Relaxed structures from a DFT study of these cases:
- bis(ethylcyclopentadienyl)ruthenium adsorbed on Ru(0001), with a full layer of H in fcc hollows
- the reaction Ru(EtCp)2 → C14H17Ru* + H* (by C-H scission; Ru(EtCp)2 = bis(ethylcyclopentadienyl)ruthenium) on Ru(0001), with a full layer of H in fcc hollows
- the reaction Ru(EtCp)2 → Ru(EtCp)* + EtCp* (Ru(EtCp)2 = bis(ethylcyclopentadienyl)ruthenium) on Ru(0001), with a full layer of H in fcc hollows

They can include metastable forms and reference structures, such as a clean host or a free molecule. Learned potentials proposed many of the starting structures, and made any amorphous part.

A slab (C14H34Ru65), relaxed in r2SCAN+rVV10 with the first 32 atoms held:
113
Lattice="10.788 0 0 -5.394 9.3427 0 0 0 30" pbc="T T F"
Ru 0 1.557 6
Ru 2.697 1.557 6
Ru 5.394 1.557 6
Ru 8.091 1.557 6
Ru -1.348 3.893 6
Ru 1.349 3.893 6
Ru 4.046 3.893 6
Ru 6.743 3.893 6
Ru -2.697 6.229 6
Ru 0 6.229 6
Ru 2.697 6.229 6
Ru 5.394 6.229 6
Ru -4.045 8.564 6
Ru -1.348 8.564 6
Ru 1.349 8.564 6
Ru 4.046 8.564 6
Ru 1.349 0.779 8.126
Ru 4.045 0.779 8.126
Ru 6.743 0.779 8.126
Ru 9.44 0.779 8.126
Ru 0 3.114 8.126
Ru 2.697 3.114 8.126
Ru 5.394 3.114 8.126
Ru 8.091 3.114 8.126
Ru -1.348 5.45 8.126
Ru 1.349 5.45 8.126
Ru 4.046 5.45 8.126
Ru 6.743 5.45 8.126
Ru -2.697 7.786 8.126
Ru 0 7.786 8.126
Ru 2.697 7.786 8.126
Ru 5.394 7.786 8.126
Ru -0.005 1.559 10.234
Ru 2.694 1.559 10.235
Ru 5.391 1.559 10.235
Ru 8.087 1.559 10.237
Ru -1.353 3.894 10.233
Ru 1.345 3.895 10.235
Ru 4.043 3.895 10.235
Ru 6.74 3.895 10.234
Ru -2.701 6.23 10.234
Ru -0.003 6.23 10.235
Ru 2.694 6.231 10.236
Ru 5.391 6.23 10.236
Ru -4.049 8.566 10.234
Ru -1.351 8.566 10.234
Ru 1.346 8.567 10.236
Ru 4.042 8.566 10.235
Ru 1.345 0.778 12.341
Ru 4.045 0.779 12.344
Ru 6.739 0.779 12.347
Ru 9.437 0.779 12.345
Ru -0.003 3.117 12.339
Ru 2.695 3.118 12.342
Ru 5.393 3.116 12.344
Ru 8.089 3.117 12.345
Ru -1.351 5.449 12.341
Ru 1.348 5.451 12.345
Ru 4.042 5.451 12.345
Ru 6.742 5.45 12.345
Ru -2.7 7.788 12.337
Ru -0.001 7.788 12.344
Ru 2.695 7.787 12.346
Ru 5.392 7.787 12.346
H 0 0.001 13.378
H 2.691 0.016 13.371
H 8.088 0.002 13.385
H 1.336 2.337 13.363
H 4.052 2.338 13.372
H 6.74 2.34 13.382
H 9.435 2.335 13.374
H -2.696 4.674 13.384
H -0.002 4.675 13.371
H 2.694 4.673 13.384
H 5.39 4.668 13.374
H -1.339 6.999 13.363
H 1.345 7.009 13.38
H 4.045 7.009 13.381
H 6.739 7.005 13.372
H -0.007 9.34 13.386
H -2.379 7.877 15.138
H 2.635 2.165 15.206
H 0.022 1.349 15.529
H 5.707 7.948 15.606
H -0.063 3.866 15.709
H 6.347 5.505 15.661
H -1.659 3.143 15.936
H 4.622 5.735 15.969
C -2.377 7.864 16.217
C 2.58 2.135 16.284
C -0.656 3.223 16.364
C 5.623 5.926 16.363
C -0.005 1.845 16.505
C 5.867 7.425 16.556
H -0.213 8.148 16.715
H 4.714 2.428 16.901
C 1.384 1.94 17.047
C -3.536 7.702 17.041
C -1.229 8.005 17.053
H -0.611 1.212 17.16
C 3.682 2.273 17.182
H -0.736 3.72 17.333
H 5.727 5.39 17.31
H 5.139 7.833 17.263
Ru 2.776 0.302 17.45
C 1.763 1.963 18.429
C -3.087 7.742 18.401
C -1.67 7.929 18.409
C 3.175 2.166 18.513
H 1.087 1.845 19.263
H -3.719 7.647 19.272
H -1.043 8.002 19.285
H 3.755 2.226 19.421
